Relaxed surfaces of CoNi3 (R-3m)

Miller indices refer to the conventional cell with roughly a = 4.9 Å, c = 18.3 Å. A slab's termination, or an adsorbate's site, needn't be the most stable one. Unless it was free, the lattice is the bulk crystal's, which may come from another functional.

A (0001) slab (6 Co and 18 Ni atoms, net moment 24.8 μB), relaxed in r2SCAN:
24
Lattice="4.9202 0 0 -2.4601 4.261 0 0 0 24.1024" pbc="T T F"
Ni 0 0 7.024
Ni 2.46 0.006 7.04
Ni 1.236 2.127 7.04
Ni 3.685 2.127 7.04
Co 1.231 0.71 9.014
Co 3.69 0.71 9.014
Ni 0 2.841 9.04
Co 2.46 2.84 9.014
Ni 0 1.419 11.033
Ni 2.46 1.42 11.035
Ni -1.231 3.552 11.033
Ni 1.231 3.552 11.033
Ni 1.229 0.709 13.07
Ni 3.691 0.709 13.07
Ni 0 2.841 13.067
Ni 2.46 2.842 13.07
Co 0 1.421 15.088
Ni 2.46 1.42 15.063
Co -1.23 3.551 15.088
Co 1.23 3.551 15.088
Ni 0 0 17.078
Ni -1.224 2.134 17.062
Ni 1.224 2.134 17.062
Ni 0 4.255 17.062

A (01-12) slab (9 Co and 27 Ni atoms, net moment 37.1 μB), relaxed in r2SCAN with the first 12 atoms held:
36
Lattice="4.9202 0 0 0 6.6876 0 0 0 24.0848" pbc="T T F"
Ni 2.46 1.848 10.868
Ni 0 1.856 10.87
Co 1.23 3.973 11.08
Co 3.69 3.973 11.08
Ni 0 6.098 11.293
Ni 2.46 6.089 11.29
Ni 1.231 0.95 12.8
Ni 3.689 0.95 12.8
Ni 0 3.068 13.009
Co 2.46 3.068 13.009
Ni 1.231 5.185 13.217
Ni 3.689 5.185 13.217
Ni 0 3.662 7.065
Ni 2.46 3.695 7.075
Co 1.225 5.787 7.272
Co 3.695 5.787 7.272
Ni 0 1.187 7.459
Ni 2.46 1.208 7.451
Ni 1.23 2.739 8.928
Ni 3.691 2.739 8.928
Co 0 4.862 9.131
Ni 2.46 4.856 9.146
Ni 1.229 0.312 9.359
Ni 3.691 0.312 9.359
Ni 0 0.041 14.723
Ni 2.46 0.048 14.73
Co 1.237 2.18 14.961
Co 3.683 2.18 14.961
Ni 2.46 4.312 15.15
Ni 0 4.298 15.157
Ni 1.228 5.848 16.627
Ni 3.692 5.848 16.627
Co 0 1.269 16.814
Ni 2.46 1.244 16.866
Ni 1.235 3.36 17.01
Ni 3.685 3.36 17.01

A (02-21) slab (15 Co and 45 Ni atoms, net moment 62.5 μB), relaxed in r2SCAN:
60
Lattice="4.9202 0 0 -2.4601 12.1916 0 0 0 23.4286" pbc="T T F"
Ni 0 1.824 7.118
Ni 2.46 1.832 7.108
Ni -1.223 7.911 7.13
Ni 1.223 7.911 7.13
Ni 2.46 5.847 7.49
Co -1.234 11.96 7.549
Co 1.234 11.96 7.549
Co 0 5.847 7.562
Ni 1.234 3.787 7.921
Ni 3.686 3.787 7.921
Ni 0 9.883 7.914
Ni 2.46 9.868 7.917
Ni 1.231 1.586 9.155
Ni 3.689 1.586 9.155
Ni 0 7.688 9.167
Ni 2.46 7.679 9.16
Co 1.239 5.583 9.584
Co 3.681 5.583 9.584
Ni 0 11.668 9.604
Co 2.46 11.683 9.584
Ni -1.237 9.619 10.049
Ni 1.237 9.619 10.049
Ni 0 3.53 10.054
Ni 2.46 3.515 10.057
Ni 0 1.334 11.259
Ni 2.46 1.334 11.257
Ni -1.23 7.421 11.255
Ni 1.23 7.421 11.255
Ni 0 5.351 11.714
Co 2.46 5.351 11.714
Co -1.23 11.447 11.714
Co 1.23 11.447 11.714
Ni 1.23 3.281 12.174
Ni 3.69 3.281 12.174
Ni 0 9.368 12.17
Ni 2.46 9.368 12.172
Ni 1.237 1.083 13.38
Ni 3.683 1.083 13.38
Ni 0 7.173 13.375
Ni 2.46 7.187 13.371
Co 1.239 5.119 13.845
Co 3.681 5.119 13.845
Co 0 11.211 13.845
Ni 2.46 11.226 13.825
Ni 0 3.014 14.261
Ni 2.46 3.024 14.269
Ni -1.231 9.116 14.274
Ni 1.231 9.116 14.274
Ni 0 0.819 15.515
Ni 2.46 0.835 15.511
Ni -1.234 6.915 15.508
Ni 1.234 6.915 15.508
Co 0 4.855 15.867
Ni 2.46 4.855 15.939
Co -1.226 10.934 15.88
Co 1.226 10.934 15.88
Ni 1.223 2.792 16.298
Ni 3.698 2.792 16.298
Ni 0 8.878 16.31
Ni 2.46 8.871 16.32

A (10-11) slab (18 Co and 54 Ni atoms, net moment 75.4 μB), relaxed in r2SCAN:
72
Lattice="4.9202 0 0 0 12.4374 0 0 0 26.4652" pbc="T T F"
Ni 0 0.014 7.147
Co 2.46 0.062 7.171
Ni 0 2.32 7.952
Ni 2.46 2.329 7.972
Ni 0 8.54 8.025
Ni 2.46 8.538 8.034
Ni 1.233 10.652 8.14
Ni 3.688 10.652 8.14
Ni 1.23 4.401 8.221
Ni 3.691 4.401 8.221
Co 1.24 6.685 8.995
Co 3.681 6.685 8.995
Co 1.218 0.508 9.107
Co 3.702 0.508 9.107
Ni 1.227 2.77 10.03
Ni 3.693 2.77 10.03
Ni 1.23 9.009 10.022
Ni 3.691 9.009 10.022
Ni 0 4.938 10.235
Ni 2.46 4.911 10.237
Ni 0 11.142 10.239
Ni 2.46 11.144 10.238
Ni 0 7.186 11.115
Co 2.46 7.175 11.085
Co 0 0.982 11.193
Ni 2.46 0.982 11.194
Ni 0 3.267 12.095
Ni 2.46 3.258 12.099
Ni 0 9.474 12.078
Ni 2.46 9.473 12.076
Ni 1.234 5.403 12.297
Ni 3.687 5.403 12.297
Ni 1.23 11.622 12.314
Ni 3.69 11.622 12.314
Co 1.231 7.671 13.194
Co 3.689 7.671 13.194
Co 1.231 1.467 13.272
Co 3.689 1.467 13.272
Ni 1.234 3.736 14.168
Ni 3.687 3.736 14.168
Ni 1.23 9.954 14.151
Ni 3.69 9.954 14.151
Ni 0 5.871 14.37
Ni 2.46 5.881 14.366
Ni 0 12.102 14.387
Ni 2.46 12.103 14.39
Co 0 8.156 15.272
Ni 2.46 8.156 15.271
Ni 0 1.953 15.35
Co 2.46 1.964 15.38
Ni 0 4.201 16.23
Ni 2.46 4.227 16.228
Ni 0 10.434 16.226
Ni 2.46 10.432 16.227
Ni 1.23 0.13 16.443
Ni 3.691 0.13 16.443
Ni 1.227 6.369 16.436
Ni 3.693 6.369 16.436
Co 1.218 8.63 17.358
Co 3.702 8.63 17.358
Co 1.24 2.453 17.47
Co 3.681 2.453 17.47
Ni 1.23 4.738 18.244
Ni 3.691 4.738 18.244
Ni 1.233 10.924 18.325
Ni 3.688 10.924 18.325
Ni 0 0.598 18.44
Ni 2.46 0.6 18.431
Ni 0 6.818 18.513
Ni 2.46 6.81 18.493
Ni 0 9.124 19.318
Co 2.46 9.076 19.295
